Relaxed structures from a DFT study of B on Si's site next to interstitial F in Si (Fd-3m)

They can include metastable forms and reference structures, such as a clean host or a free molecule. Learned potentials proposed many of the starting structures, and made any amorphous part.

A periodic cell (BFSi255), relaxed in HSE06:
257
Lattice="-10.8781 10.8781 10.8781 10.8781 -10.8781 10.8781 10.8781 10.8781 -10.8781" pbc="T T T"
Si 9.519 6.801 -6.794
Si 6.798 9.521 -6.797
Si 5.437 5.441 -5.435
Si 8.15 8.157 -5.433
Si 5.441 10.883 -5.439
Si 10.881 10.87 -5.437
Si 4.075 4.086 -4.073
Si 9.514 4.079 -4.079
Si 6.785 6.802 -4.065
Si 12.231 6.798 -4.087
Si 4.079 9.523 -4.076
Si 9.514 9.516 -4.078
Si 6.802 12.249 -4.086
Si 4.084 14.963 -4.085
Si 5.437 2.723 -2.717
Si 2.716 5.446 -2.711
Si 8.152 5.438 -2.716
Si 13.586 5.435 -2.735
Si 5.416 8.157 -2.698
Si 10.873 8.155 -2.72
Si 2.718 10.877 -2.716
Si 8.155 10.878 -2.721
Si 5.439 13.602 -2.724
Si 2.722 16.319 -2.722
Si 4.074 1.368 -1.356
Si 6.788 4.085 -1.353
Si 12.235 4.069 -1.372
Si 9.513 6.797 -1.359
Si 14.938 6.8 -1.382
Si 6.791 9.52 -1.358
Si 12.233 9.51 -1.356
Si 4.08 12.24 -1.362
Si 1.363 14.957 -1.36
Si 1.351 4.115 -1.333
Si 4.041 6.809 -1.324
Si 1.362 9.52 -1.348
Si 9.512 12.203 -1.325
Si -0.001 0.005 0.001
Si 5.438 0.004 -0.005
Si 16.316 0.005 -0.003
Si 2.712 2.734 0.003
Si 8.155 2.72 -0.005
Si 13.598 2.718 -0.004
Si 5.422 5.444 0.007
Si 10.876 5.432 -0.007
Si 16.287 5.438 -0.035
Si 0.011 5.502 0.039
Si 8.152 8.158 0.001
Si 13.592 8.153 -0.002
Si -0.006 10.863 0.016
Si 5.43 10.876 0.003
Si 10.879 10.856 0.023
Si 2.718 13.595 0.001
Si 0.002 16.318 -0.002
Si 2.659 8.146 0.06
Si 9.516 -1.354 1.359
Si 14.958 -1.354 1.359
Si 1.355 1.372 1.362
Si 6.787 1.373 1.357
Si 12.238 1.36 1.356
Si 17.681 1.366 1.359
Si -1.354 4.113 1.353
Si 4.033 4.118 1.373
Si 9.515 4.079 1.357
Si 14.96 4.081 1.357
Si 6.789 6.801 1.362
Si 12.234 6.793 1.358
Si -1.229 9.434 1.445
Si 4.059 9.519 1.36
Si 9.512 9.504 1.374
Si 1.362 12.227 1.358
Si 6.791 12.237 1.358
Si -1.353 14.957 1.362
Si 4.079 14.955 1.356
Si 1.365 17.678 1.353
Si 1.172 6.967 1.506
B -0.032 8.237 2.642
Si 5.438 -2.72 2.718
Si 10.878 -2.715 2.721
Si 16.316 -2.717 2.72
Si 2.719 0.001 2.717
Si 8.152 0.009 2.717
Si 13.607 0.012 2.72
Si 19.035 -0.001 2.717
Si -0.009 2.73 2.73
Si 5.419 2.742 2.715
Si 10.878 2.72 2.716
Si 16.346 2.747 2.722
Si 8.155 5.441 2.716
Si 13.597 5.439 2.717
Si 2.651 5.511 2.715
Si 5.425 8.161 2.718
Si 10.877 8.15 2.729
Si 2.659 10.819 2.733
Si -2.679 10.859 2.686
Si 8.152 10.878 2.721
Si 0.002 13.589 2.717
Si 5.416 13.577 2.721
Si -2.71 16.316 2.727
Si 2.719 16.315 2.716
Si 0 19.036 2.715
Si -1.477 7.255 3.624
Si 1.172 9.372 3.912
Si 14.957 -4.076 4.083
Si 1.364 -1.363 4.077
Si 6.814 -1.374 4.076
Si 12.243 -1.352 4.079
Si 4.121 1.321 4.074
Si -1.355 1.353 4.079
Si 9.519 1.361 4.078
Si 14.974 1.378 4.077
Si 1.469 3.985 4.08
Si -4.04 4.139 4.07
Si 6.797 4.081 4.077
Si 12.238 4.08 4.078
Si 4.067 6.797 4.082
Si 9.515 6.793 4.085
Si 6.789 9.517 4.077
Si -1.367 12.234 4.075
Si 4.041 12.202 4.07
Si 9.513 12.237 4.081
Si 6.785 14.944 4.077
Si -4.078 14.96 4.084
Si 1.358 14.954 4.075
Si 4.079 17.674 4.076
F -0.606 6.165 4.713
Si 10.875 -5.436 5.443
Si 2.724 -2.722 5.44
Si 8.168 -2.726 5.441
Si 13.597 -2.716 5.441
Si 5.466 -0.024 5.443
Si 10.88 0.002 5.438
Si -2.706 2.728 5.426
Si 8.159 2.722 5.436
Si 13.601 2.723 5.438
Si 5.439 5.442 5.436
Si 10.878 5.436 5.443
Si -2.748 8.248 5.357
Si 2.651 8.163 5.368
Si 8.155 8.162 5.437
Si 0.011 10.84 5.377
Si 5.422 10.871 5.434
Si -2.719 13.598 5.438
Si 2.716 13.59 5.433
Si 8.152 13.595 5.44
Si -0.003 16.314 5.436
Si 5.437 16.314 5.437
Si 2.793 2.65 5.466
Si 0.323 5.132 5.747
Si -4.04 6.809 6.74
Si 9.514 -6.799 6.8
Si 6.8 -4.084 6.797
Si 12.236 -4.075 6.803
Si 4.093 -1.37 6.803
Si 9.525 -1.362 6.8
Si 1.375 1.332 6.81
Si 6.812 1.355 6.798
Si 12.241 1.361 6.8
Si 4.111 4.067 6.811
Si 9.519 4.076 6.803
Si 6.797 6.802 6.797
Si 12.238 6.8 6.799
Si -6.796 9.522 6.797
Si -1.354 9.525 6.766
Si 4.033 9.506 6.76
Si 9.515 9.521 6.8
Si -4.08 12.242 6.8
Si 1.351 12.211 6.764
Si 6.788 12.232 6.794
Si 4.075 14.952 6.793
Si -1.354 3.991 6.887
Si 1.469 6.799 6.894
Si -0.009 8.149 8.149
Si -5.41 8.156 8.132
Si 5.419 8.163 8.137
Si -2.714 10.871 8.149
Si 2.712 10.876 8.144
Si 0 13.58 8.139
Si 10.878 -8.138 8.176
Si 8.159 -5.437 8.159
Si 5.455 -2.723 8.168
Si 10.88 -2.717 8.167
Si 2.733 -0.019 8.17
Si 8.168 0.001 8.157
Si 0.031 2.657 8.222
Si 5.46 2.709 8.169
Si 10.879 2.714 8.165
Si 2.793 5.412 8.229
Si 8.159 5.443 8.156
Si -2.706 5.453 8.151
Si 10.878 8.162 8.158
Si -8.158 10.882 8.161
Si 8.155 10.883 8.158
Si 5.437 13.596 8.156
Si 9.517 -9.511 9.52
Si 6.798 -6.799 9.514
Si 9.511 -4.075 9.523
Si 6.819 -1.354 9.528
Si 9.524 1.349 9.529
Si 4.086 1.356 9.522
Si -4.076 4.086 9.507
Si 1.375 4.069 9.547
Si 6.811 4.081 9.524
Si -6.783 6.801 9.501
Si -1.355 6.8 9.526
Si 9.519 6.801 9.517
Si -9.518 9.523 9.519
Si -4.076 9.52 9.512
Si 1.355 9.517 9.507
Si 6.787 9.521 9.506
Si -1.361 12.236 9.512
Si 4.074 12.234 9.51
Si 4.121 6.805 9.557
Si 8.164 -8.149 10.885
Si 8.199 -2.685 10.898
Si 5.446 0 10.878
Si -2.723 2.722 10.878
Si 2.733 2.709 10.898
Si 8.168 2.721 10.877
Si -5.437 5.439 10.874
Si 0.003 5.438 10.886
Si 5.466 5.435 10.902
Si -8.149 8.159 10.867
Si -2.721 8.161 10.879
Si 2.719 8.162 10.877
Si 8.152 8.162 10.87
Si -0.001 10.877 10.873
Si 6.748 -4.043 12.163
Si 4.066 -1.35 12.229
Si 1.355 1.357 12.247
Si 6.819 1.351 12.233
Si -1.364 4.078 12.24
Si 4.093 4.075 12.249
Si -4.08 6.798 12.236
Si 1.364 6.802 12.241
Si -6.798 9.52 12.233
Si 9.516 9.52 12.233
Si 6.814 6.803 12.252
Si 8.13 -5.356 13.509
Si 5.424 -2.704 13.582
Si 2.714 0.003 13.603
Si -0.005 2.721 13.602
Si 5.455 2.711 13.601
Si -2.728 5.434 13.6
Si 2.724 5.439 13.601
Si 4.077 -4.07 14.948
Si 6.748 -1.284 14.922
Si 1.356 -1.357 14.963
Si 4.06 1.382 14.957
Si 1.353 4.087 14.958
Si -1.359 6.795 14.956
Si 5.44 -5.428 16.307
Si 2.719 -2.717 16.318
Si -0.002 0.008 16.324
Si 5.409 0.035 16.318
Si 2.708 2.735 16.322
Si 1.357 1.372 17.688

A periodic cell (BFSi255), relaxed in DD-r2SCAN (8.5% exact exchange):
257
Lattice="-10.8755 10.8755 10.8755 10.8755 -10.8755 10.8755 10.8755 10.8755 -10.8755" pbc="T T T"
Si 9.515 6.799 -6.792
Si 6.795 9.518 -6.796
Si 9.52 12.228 -6.798
Si 5.434 5.44 -5.434
Si 8.147 8.155 -5.432
Si 5.438 10.88 -5.438
Si 10.877 10.868 -5.436
Si 4.073 4.085 -4.072
Si 9.511 4.078 -4.078
Si 6.782 6.8 -4.065
Si 12.227 6.797 -4.085
Si 4.077 9.521 -4.075
Si 9.511 9.514 -4.077
Si 6.799 12.247 -4.085
Si 5.435 2.722 -2.716
Si 2.714 5.444 -2.711
Si 8.148 5.437 -2.716
Si 13.582 5.434 -2.733
Si 5.413 8.156 -2.698
Si 10.869 8.153 -2.72
Si 2.716 10.875 -2.716
Si 8.151 10.876 -2.721
Si 5.437 13.599 -2.723
Si 2.72 16.315 -2.722
Si 4.072 1.368 -1.355
Si 6.785 4.084 -1.353
Si 12.231 4.068 -1.371
Si 9.509 6.796 -1.358
Si 14.935 6.798 -1.381
Si 6.788 9.518 -1.358
Si 12.229 9.507 -1.356
Si 4.078 12.237 -1.362
Si 1.361 14.954 -1.36
Si 1.349 4.113 -1.333
Si 4.039 6.807 -1.324
Si 1.361 9.518 -1.348
Si 9.509 12.203 -1.327
Si -0.002 0.006 0.001
Si 5.435 0.004 -0.005
Si 16.311 0.005 -0.003
Si 2.71 2.734 0.003
Si 8.152 2.72 -0.005
Si 13.594 2.717 -0.004
Si 5.419 5.443 0.007
Si 10.872 5.431 -0.007
Si 16.284 5.437 -0.033
Si 0.009 5.5 0.038
Si 8.149 8.156 0.001
Si 13.588 8.152 -0.002
Si -0.007 10.862 0.013
Si 5.427 10.873 0.003
Si 10.875 10.855 0.021
Si 2.716 13.592 0.001
Si 8.151 13.596 0
Si 0 16.314 -0.002
Si 2.657 8.144 0.059
Si 9.513 -1.354 1.358
Si 14.953 -1.354 1.359
Si 1.354 1.371 1.362
Si 6.784 1.373 1.357
Si 12.234 1.36 1.355
Si 17.675 1.366 1.358
Si -1.354 4.111 1.354
Si 4.03 4.117 1.373
Si 9.512 4.078 1.357
Si 14.955 4.081 1.356
Si 6.786 6.8 1.362
Si 12.23 6.792 1.357
Si -1.233 9.435 1.44
Si 4.057 9.517 1.359
Si 9.509 9.503 1.372
Si 1.361 12.224 1.357
Si 6.788 12.234 1.358
Si -1.354 14.954 1.362
Si 4.077 14.951 1.355
Si 1.364 17.674 1.353
Si 1.17 6.964 1.505
B -0.038 8.238 2.638
Si 5.436 -2.719 2.717
Si 10.874 -2.714 2.72
Si 16.311 -2.717 2.72
Si 2.717 0.001 2.716
Si 8.149 0.009 2.716
Si 13.602 0.012 2.719
Si 19.03 -0.001 2.716
Si -0.01 2.729 2.73
Si 5.417 2.741 2.714
Si 10.874 2.72 2.715
Si 16.34 2.746 2.721
Si 8.152 5.44 2.715
Si 13.593 5.438 2.716
Si 2.648 5.508 2.716
Si 10.874 8.149 2.727
Si 5.422 8.158 2.717
Si 2.657 10.817 2.732
Si -2.681 10.858 2.685
Si 8.149 10.875 2.72
Si 0.001 13.587 2.716
Si 5.413 13.574 2.72
Si -2.711 16.312 2.726
Si 2.717 16.312 2.715
Si -0.001 19.032 2.715
Si -1.474 7.251 3.625
Si 1.17 9.371 3.912
Si 14.952 -4.075 4.081
Si 1.362 -1.362 4.076
Si 6.811 -1.373 4.075
Si 12.239 -1.352 4.078
Si 4.119 1.321 4.072
Si 9.516 1.361 4.076
Si 14.969 1.378 4.076
Si 1.467 3.983 4.082
Si -4.041 4.137 4.069
Si 6.794 4.081 4.076
Si 12.234 4.079 4.077
Si 4.064 6.795 4.081
Si 9.512 6.793 4.083
Si 6.786 9.514 4.076
Si 12.23 9.519 4.084
Si -1.368 12.232 4.074
Si 4.039 12.2 4.069
Si 9.509 12.234 4.08
Si 6.782 14.941 4.076
Si -4.078 14.957 4.083
Si 1.356 14.95 4.074
Si 4.077 17.67 4.075
F -0.577 6.179 4.697
Si 10.872 -5.435 5.441
Si 2.721 -2.721 5.438
Si 8.164 -2.726 5.439
Si 13.592 -2.715 5.44
Si 5.464 -0.024 5.442
Si 10.876 0.003 5.437
Si -2.708 2.727 5.424
Si 8.156 2.722 5.434
Si 13.596 2.722 5.436
Si 5.436 5.441 5.435
Si 10.874 5.435 5.441
Si -2.746 8.242 5.356
Si 2.648 8.16 5.368
Si 8.152 8.16 5.436
Si 0.009 10.838 5.376
Si 5.419 10.868 5.433
Si -2.72 13.595 5.436
Si 2.714 13.587 5.431
Si 8.148 13.592 5.439
Si -0.004 16.311 5.435
Si 5.434 16.31 5.436
Si 2.792 2.649 5.466
Si 0.321 5.134 5.742
Si -4.041 6.807 6.739
Si 9.511 -6.797 6.798
Si 6.797 -4.083 6.795
Si 12.232 -4.074 6.801
Si 4.09 -1.37 6.801
Si 9.522 -1.361 6.798
Si 1.373 1.331 6.808
Si 6.809 1.355 6.796
Si 12.237 1.361 6.798
Si 4.11 4.066 6.81
Si 9.515 4.075 6.8
Si 14.957 4.084 6.791
Si 6.794 6.8 6.795
Si 12.234 6.799 6.797
Si -6.796 9.52 6.795
Si -1.354 9.522 6.765
Si 4.03 9.503 6.758
Si 9.512 9.519 6.798
Si -4.08 12.239 6.798
Si 1.349 12.209 6.763
Si 6.785 12.229 6.792
Si 4.073 14.948 6.791
Si -1.357 3.997 6.879
Si 1.467 6.794 6.893
Si -2.708 5.452 8.149
Si -0.01 8.146 8.147
Si -5.411 8.155 8.13
Si 5.417 8.162 8.135
Si -2.714 10.868 8.147
Si 2.71 10.873 8.142
Si -0.001 13.578 8.137
Si 10.874 -8.137 8.174
Si 8.156 -5.436 8.157
Si 5.452 -2.722 8.165
Si 10.876 -2.716 8.165
Si 2.73 -0.019 8.168
Si 8.165 0.001 8.155
Si 0.029 2.66 8.215
Si 5.458 2.708 8.167
Si 10.875 2.714 8.162
Si 2.792 5.41 8.227
Si 8.156 5.442 8.154
Si 10.874 8.161 8.156
Si -8.157 10.88 8.159
Si 8.152 10.881 8.156
Si 5.435 13.592 8.154
Si 9.513 -9.509 9.518
Si 6.796 -6.798 9.512
Si 9.507 -4.073 9.52
Si 6.815 -1.354 9.524
Si 4.084 1.356 9.52
Si 9.52 1.35 9.525
Si -4.077 4.085 9.505
Si 1.373 4.068 9.544
Si 6.809 4.08 9.521
Si -6.782 6.8 9.498
Si -1.356 6.798 9.523
Si 9.516 6.8 9.515
Si -9.517 9.52 9.516
Si -4.076 9.518 9.51
Si 1.354 9.514 9.505
Si 6.784 9.519 9.503
Si -1.362 12.233 9.509
Si 4.072 12.231 9.508
Si 4.119 6.803 9.555
Si 8.161 -8.147 10.883
Si 8.194 -2.685 10.894
Si 5.444 0.001 10.875
Si 2.73 2.708 10.895
Si 8.165 2.721 10.874
Si -5.437 5.438 10.871
Si 0.001 5.436 10.883
Si 5.464 5.434 10.899
Si -8.149 8.157 10.864
Si -2.721 8.159 10.877
Si 2.717 8.16 10.875
Si 8.149 8.16 10.867
Si -0.002 10.875 10.87
Si 6.748 -4.043 12.162
Si 4.064 -1.35 12.226
Si 1.354 1.357 12.244
Si 6.815 1.352 12.229
Si -1.365 4.077 12.237
Si 4.09 4.075 12.245
Si -4.081 6.796 12.233
Si 1.362 6.8 12.238
Si 6.811 6.801 12.249
Si -6.798 9.517 12.23
Si 9.513 9.517 12.23
Si 8.13 -5.356 13.51
Si 5.423 -2.703 13.579
Si 2.712 0.003 13.6
Si -0.006 2.72 13.598
Si 5.451 2.711 13.598
Si -2.728 5.432 13.596
Si 2.721 5.437 13.597
Si 4.075 -4.069 14.945
Si 6.748 -1.287 14.919
Si 4.059 1.381 14.953
Si 1.351 4.086 14.955
Si -1.36 6.793 14.952
Si 5.437 -5.427 16.303
Si 2.717 -2.716 16.314
Si -0.003 0.008 16.32
Si 5.408 0.034 16.314
Si 2.707 2.734 16.318
Si 1.355 1.372 17.683

A periodic cell (BFSi255), relaxed in r2SCAN:
257
Lattice="-10.8885 10.8885 10.8885 10.8885 -10.8885 10.8885 10.8885 10.8885 -10.8885" pbc="T T T"
Si 9.527 6.807 -6.801
Si 6.804 9.53 -6.804
Si 9.532 12.243 -6.806
Si 5.441 5.447 -5.441
Si 8.157 8.165 -5.439
Si 5.445 10.893 -5.444
Si 10.891 10.881 -5.443
Si 4.079 4.089 -4.077
Si 9.523 4.083 -4.083
Si 6.791 6.808 -4.07
Si 12.242 6.805 -4.09
Si 4.082 9.532 -4.081
Si 9.523 9.525 -4.082
Si 6.808 12.261 -4.09
Si 5.442 2.725 -2.72
Si 8.159 5.444 -2.719
Si 13.599 5.44 -2.737
Si 2.718 5.451 -2.714
Si 5.42 8.166 -2.701
Si 10.883 8.163 -2.723
Si 2.72 10.888 -2.719
Si 8.162 10.889 -2.724
Si 5.444 13.615 -2.727
Si 2.724 16.334 -2.725
Si 4.077 1.37 -1.357
Si 6.793 4.088 -1.354
Si 12.246 4.073 -1.373
Si 9.521 6.804 -1.36
Si 14.953 6.806 -1.383
Si 1.363 9.53 -1.35
Si 6.796 9.529 -1.36
Si 12.244 9.519 -1.358
Si 4.083 12.252 -1.363
Si 1.363 14.971 -1.362
Si 1.351 4.118 -1.335
Si 4.044 6.815 -1.326
Si 9.521 12.218 -1.329
Si -0.001 0.006 0.001
Si 5.442 0.004 -0.005
Si 16.331 0.005 -0.003
Si 2.713 2.737 0.003
Si 8.162 2.723 -0.005
Si 13.611 2.72 -0.004
Si 5.426 5.45 0.007
Si 10.886 5.438 -0.007
Si 16.304 5.444 -0.033
Si 0.009 5.506 0.038
Si 8.159 8.166 0.001
Si 13.605 8.161 -0.003
Si -0.006 10.876 0.013
Si 5.434 10.886 0.003
Si 10.889 10.868 0.021
Si 2.72 13.608 0.001
Si 8.162 13.613 -0.001
Si 0.001 16.334 -0.002
Si 2.661 8.154 0.059
Si 9.525 -1.356 1.36
Si 14.972 -1.355 1.36
Si 1.356 1.373 1.363
Si 6.793 1.374 1.358
Si 12.25 1.361 1.357
Si 17.697 1.368 1.36
Si -1.355 4.116 1.356
Si 4.035 4.123 1.374
Si 9.524 4.083 1.358
Si 14.973 4.086 1.358
Si 6.794 6.808 1.363
Si 12.245 6.8 1.359
Si -1.234 9.447 1.441
Si 4.062 9.528 1.361
Si 9.521 9.515 1.374
Si 1.363 12.239 1.359
Si 6.796 12.248 1.359
Si -1.355 14.971 1.363
Si 4.082 14.969 1.357
Si 1.366 17.695 1.354
Si 1.172 6.972 1.507
B -0.037 8.25 2.639
Si 10.888 -2.718 2.723
Si 16.331 -2.72 2.723
Si 2.721 0.001 2.719
Si 8.16 0.009 2.719
Si 13.619 0.012 2.722
Si 19.053 -0.001 2.72
Si -0.009 2.732 2.733
Si 5.423 2.744 2.717
Si 10.888 2.723 2.718
Si 16.36 2.749 2.724
Si 8.162 5.447 2.718
Si 13.61 5.444 2.719
Si 2.651 5.515 2.72
Si 5.429 8.168 2.72
Si 10.887 8.159 2.73
Si 2.661 10.829 2.735
Si -2.684 10.871 2.688
Si 8.159 10.888 2.723
Si 0.001 13.603 2.72
Si 5.42 13.59 2.723
Si -2.714 16.331 2.729
Si 2.721 16.331 2.718
Si -0.001 19.054 2.718
Si -1.476 7.262 3.627
Si 1.172 9.382 3.916
Si 14.971 -4.08 4.086
Si 1.364 -1.364 4.081
Si 6.82 -1.375 4.079
Si 12.254 -1.354 4.082
Si 4.125 1.322 4.077
Si 9.528 1.363 4.081
Si 14.987 1.379 4.081
Si 1.47 3.987 4.087
Si -4.045 4.142 4.073
Si 6.802 4.085 4.08
Si 12.249 4.084 4.082
Si 4.07 6.803 4.086
Si 9.523 6.801 4.088
Si 6.795 9.526 4.081
Si -1.369 12.246 4.078
Si 4.044 12.214 4.073
Si 9.521 12.249 4.085
Si -4.082 14.974 4.088
Si 1.358 14.968 4.079
Si 6.791 14.959 4.08
Si 4.082 17.691 4.08
F -0.57 6.189 4.7
Si 10.885 -5.441 5.447
Si 2.725 -2.725 5.445
Si 8.175 -2.729 5.446
Si 13.609 -2.718 5.446
Si 5.471 -0.024 5.448
Si 10.889 0.003 5.443
Si -2.711 2.73 5.43
Si 8.167 2.725 5.44
Si 13.613 2.725 5.443
Si 5.444 5.448 5.441
Si 10.888 5.442 5.447
Si 2.651 8.169 5.374
Si 8.162 8.17 5.442
Si -2.748 8.251 5.362
Si 0.009 10.85 5.382
Si 5.426 10.881 5.439
Si -2.722 13.611 5.443
Si 2.718 13.603 5.438
Si 8.159 13.608 5.445
Si -0.003 16.33 5.441
Si 5.441 16.33 5.442
Si 2.796 2.651 5.472
Si 0.324 5.138 5.751
Si -4.045 6.815 6.747
Si 9.523 -6.806 6.806
Si 6.806 -4.088 6.803
Si 12.247 -4.079 6.809
Si 4.096 -1.371 6.809
Si 9.534 -1.363 6.806
Si 1.375 1.333 6.816
Si 6.818 1.356 6.804
Si 12.252 1.362 6.806
Si 4.115 4.071 6.818
Si 9.527 4.08 6.808
Si 14.975 4.089 6.799
Si 6.802 6.808 6.803
Si 12.249 6.807 6.805
Si -6.804 9.531 6.803
Si -1.355 9.533 6.772
Si 4.035 9.514 6.766
Si 9.524 9.531 6.806
Si 1.351 12.223 6.77
Si 6.793 12.243 6.8
Si -4.084 12.254 6.806
Si 4.079 14.966 6.799
Si -1.358 4.002 6.887
Si 1.47 6.802 6.902
Si -5.417 8.165 8.14
Si 5.423 8.171 8.145
Si -0.001 13.594 8.147
Si 10.888 -8.146 8.183
Si 8.166 -5.443 8.166
Si 5.459 -2.725 8.174
Si 10.89 -2.719 8.174
Si 2.734 -0.019 8.178
Si 8.175 0.001 8.165
Si 0.03 2.664 8.225
Si 5.465 2.712 8.177
Si 10.889 2.718 8.171
Si 2.796 5.416 8.238
Si 8.167 5.448 8.164
Si -2.711 5.459 8.159
Si -0.009 8.155 8.157
Si 10.888 8.17 8.166
Si -8.166 10.893 8.168
Si -2.717 10.881 8.157
Si 2.713 10.886 8.151
Si 8.162 10.894 8.166
Si 5.442 13.608 8.164
Si 9.525 -9.52 9.529
Si 6.804 -6.806 9.524
Si 9.519 -4.078 9.531
Si 6.824 -1.355 9.535
Si 4.089 1.358 9.531
Si 9.532 1.352 9.536
Si -4.081 4.09 9.516
Si 6.818 4.085 9.533
Si -6.79 6.808 9.509
Si -1.357 6.806 9.534
Si 9.528 6.808 9.526
Si -9.527 9.532 9.527
Si -4.08 9.529 9.521
Si 1.356 9.525 9.516
Si 6.793 9.531 9.514
Si -1.363 12.248 9.52
Si 4.077 12.246 9.519
Si 1.375 4.073 9.556
Si 4.125 6.812 9.567
Si 8.172 -8.156 10.896
Si 8.204 -2.688 10.906
Si 5.451 0.001 10.888
Si 2.734 2.711 10.908
Si 8.175 2.724 10.887
Si -5.443 5.444 10.884
Si 0.002 5.443 10.896
Si 5.471 5.441 10.912
Si -8.158 8.167 10.877
Si -2.724 8.169 10.889
Si 2.721 8.17 10.888
Si 8.16 8.169 10.88
Si -0.001 10.888 10.883
Si 6.756 -4.048 12.177
Si 4.07 -1.352 12.24
Si 6.824 1.353 12.244
Si -4.085 6.804 12.247
Si -6.805 9.528 12.244
Si 9.525 9.529 12.244
Si 1.356 1.358 12.259
Si -1.366 4.082 12.252
Si 4.096 4.08 12.26
Si 1.364 6.808 12.252
Si 6.82 6.809 12.264
Si 8.14 -5.362 13.526
Si 5.43 -2.707 13.595
Si 2.716 0.003 13.616
Si -0.005 2.723 13.614
Si 5.458 2.714 13.614
Si -2.731 5.439 13.612
Si 2.725 5.444 13.613
Si -5.445 8.166 13.609
Si 6.756 -1.288 14.937
Si 4.08 -4.074 14.963
Si 1.357 -1.358 14.977
Si 4.065 1.383 14.971
Si 1.354 4.091 14.972
Si -1.361 6.801 14.97
Si 5.444 -5.434 16.322
Si 2.721 -2.719 16.333
Si -0.003 0.008 16.339
Si 5.415 0.034 16.333
Si 2.71 2.737 16.337
Si 1.357 1.373 17.704
